Relaxed structures from a DFT study of a free-standing (111) film of 5 cation layers cut from cubic (Fm-3m) HfO2; at -3% biaxial strain, bare

They can include metastable forms, forms that only their symmetry keeps from distorting, and reference structures, such as a clean host or a free molecule. Many lattices were held, and may come from another functional. Learned potentials proposed many of the starting structures, and made any amorphous part.

A bulk crystal (HfO2), relaxed in r2SCAN+rVV10 with the lattice of the film's plane held:
{"group": "R-3m", "cell": {"a": 3.457, "c": 9.068}, "sites": [["Hf", "3a", 0, 0, 0], ["O", "6c", 0, 0, 0.247]]}

A film (20 Hf and 40 O atoms), relaxed in r2SCAN+rVV10:
60
Lattice="6.9135 0 0 3.4568 5.9873 0 0 0 28.9" pbc="T T F"
O 6.482 0.251 7.007
O 8.211 3.244 7.007
O 3.295 0.095 7.252
O 5.023 3.089 7.251
Hf 1.437 1.168 7.795
Hf 3.166 4.161 7.795
Hf 4.884 1.174 8.092
Hf 6.612 4.167 8.092
O 3.017 2.251 8.582
O 4.745 5.245 8.582
O 6.847 2.036 8.911
O 8.575 5.03 8.911
O 4.78 1.234 10.187
O 6.508 4.227 10.187
O 1.744 0.99 10.604
O 3.473 3.984 10.604
Hf 6.789 2.07 10.969
Hf 8.517 5.063 10.969
Hf 3.26 2.111 11.384
Hf 4.988 5.105 11.384
O 6.575 0.198 11.752
O 8.303 3.191 11.752
O 5.294 2.933 12.159
O 7.022 5.927 12.158
O 3.184 2.156 13.455
O 4.912 5.149 13.455
O 7.102 1.889 13.89
O 8.831 4.883 13.89
Hf 5.227 2.972 14.216
Hf 6.955 5.965 14.216
Hf 6.878 0.022 14.684
Hf 8.607 3.016 14.684
O 5.003 1.105 15.01
O 6.731 4.099 15.01
O 2.008 0.838 15.445
O 3.737 3.832 15.445
O 6.811 0.061 16.741
O 8.539 3.055 16.741
O 5.53 2.796 17.148
O 7.259 5.79 17.148
Hf 1.931 0.882 17.516
Hf 3.66 3.876 17.516
Hf 5.316 0.924 17.93
Hf 7.045 3.918 17.93
O 3.447 2.003 18.295
O 5.175 4.997 18.296
O 7.325 1.76 18.713
O 9.054 4.754 18.713
O 5.258 0.958 19.989
O 6.986 3.951 19.989
O 2.174 0.742 20.318
O 3.902 3.736 20.318
Hf 7.221 1.82 20.808
Hf 8.949 4.814 20.808
Hf 3.754 1.826 21.106
Hf 5.482 4.82 21.105
O 1.896 2.899 21.649
O 3.625 5.892 21.649
O 5.623 2.743 21.893
O 7.351 5.736 21.893

A film (20 Hf and 40 O atoms), relaxed in r2SCAN+rVV10 with its symmetry held:
60
Lattice="6.9135 0 0 3.4568 5.9873 0 0 0 27.7" pbc="T T F"
O 0 0 6.992
O 3.457 0 6.992
O 1.728 2.994 6.992
O 5.185 2.994 6.992
Hf 1.728 0.998 7.84
Hf 5.185 0.998 7.84
Hf 3.457 3.992 7.84
Hf 6.914 3.992 7.84
O 3.457 1.996 8.619
O 6.914 1.996 8.619
O 5.185 4.989 8.619
O 8.642 4.989 8.619
O 1.728 0.998 10.036
O 5.185 0.998 10.036
O 3.457 3.992 10.036
O 6.914 3.992 10.036
Hf 3.457 1.996 10.821
Hf 6.914 1.996 10.821
Hf 5.185 4.989 10.821
Hf 8.642 4.989 10.821
O 0 0 11.604
O 3.457 0 11.604
O 1.728 2.994 11.604
O 5.185 2.994 11.604
O 3.457 1.996 13.068
O 6.914 1.996 13.068
O 5.185 4.989 13.068
O 8.642 4.989 13.068
Hf 0 0 13.85
Hf 3.457 0 13.85
Hf 1.728 2.994 13.85
Hf 5.185 2.994 13.85
O 1.728 0.998 14.632
O 5.185 0.998 14.632
O 3.457 3.992 14.632
O 6.914 3.992 14.632
O 0 0 16.096
O 3.457 0 16.096
O 1.728 2.994 16.096
O 5.185 2.994 16.096
Hf 1.728 0.998 16.879
Hf 5.185 0.998 16.879
Hf 3.457 3.992 16.879
Hf 6.914 3.992 16.879
O 3.457 1.996 17.664
O 6.914 1.996 17.664
O 5.185 4.989 17.664
O 8.642 4.989 17.664
O 1.728 0.998 19.081
O 5.185 0.998 19.081
O 3.457 3.992 19.081
O 6.914 3.992 19.081
Hf 3.457 1.996 19.86
Hf 6.914 1.996 19.86
Hf 5.185 4.989 19.86
Hf 8.642 4.989 19.86
O 0 0 20.708
O 3.457 0 20.708
O 1.728 2.994 20.708
O 5.185 2.994 20.708

A film (20 Hf and 40 O atoms), relaxed in r2SCAN+rVV10:
60
Lattice="6.9135 0 0 3.4568 5.9873 0 0 0 28.6" pbc="T T F"
O 0.35 0.196 6.989
O 5.538 3.199 6.988
O 3.562 0.06 7.11
O 1.85 3.069 7.271
Hf 5.44 1.148 7.623
Hf 1.968 1.111 8.01
Hf 3.622 4.096 8.021
Hf 7.127 4.143 8.009
O 3.862 2.125 8.575
O 8.954 5.282 8.591
O 5.278 5.046 8.845
O 6.894 1.982 8.853
O 2.055 1.228 10.114
O 7.269 4.158 10.116
O 3.41 3.962 10.301
O 5.156 0.989 10.613
Hf 6.992 2.044 10.904
Hf 5.316 5.064 10.896
Hf 3.61 2.099 11.234
Hf 8.807 5.077 11.23
O 0.309 0.123 11.645
O 5.445 3.205 11.668
O 8.555 2.945 12.029
O 6.793 5.921 12.044
O 3.702 2.138 13.32
O 8.895 5.141 13.315
O 6.738 1.886 13.682
O 5.006 4.902 13.748
Hf 8.615 2.976 14.09
Hf 6.874 5.973 14.108
Hf 0.023 0.023 14.509
Hf 5.221 3.013 14.492
O 1.9 1.113 14.918
O 7.089 4.085 14.852
O 4.936 0.861 15.281
O 3.201 3.846 15.284
O 0.084 0.053 16.571
O 5.302 3.064 16.556
O 6.65 5.781 16.933
O 8.329 2.876 16.954
Hf 5.029 0.901 17.368
Hf 3.288 3.909 17.369
Hf 1.646 0.954 17.696
Hf 6.779 3.921 17.704
O 3.481 2.011 17.987
O 8.685 5.023 18.3
O 6.585 1.77 18.486
O 4.825 4.827 18.484
O 1.746 1.013 19.747
O 6.817 3.94 19.755
O 4.776 0.875 20.021
O 3.14 3.704 20.014
Hf 6.671 1.887 20.591
Hf 4.967 4.842 20.591
Hf 8.471 4.894 20.579
Hf 3.197 1.851 20.977
O 10.244 5.918 21.33
O 5.076 2.937 21.491
O 8.287 2.798 21.612
O 6.561 5.785 21.612
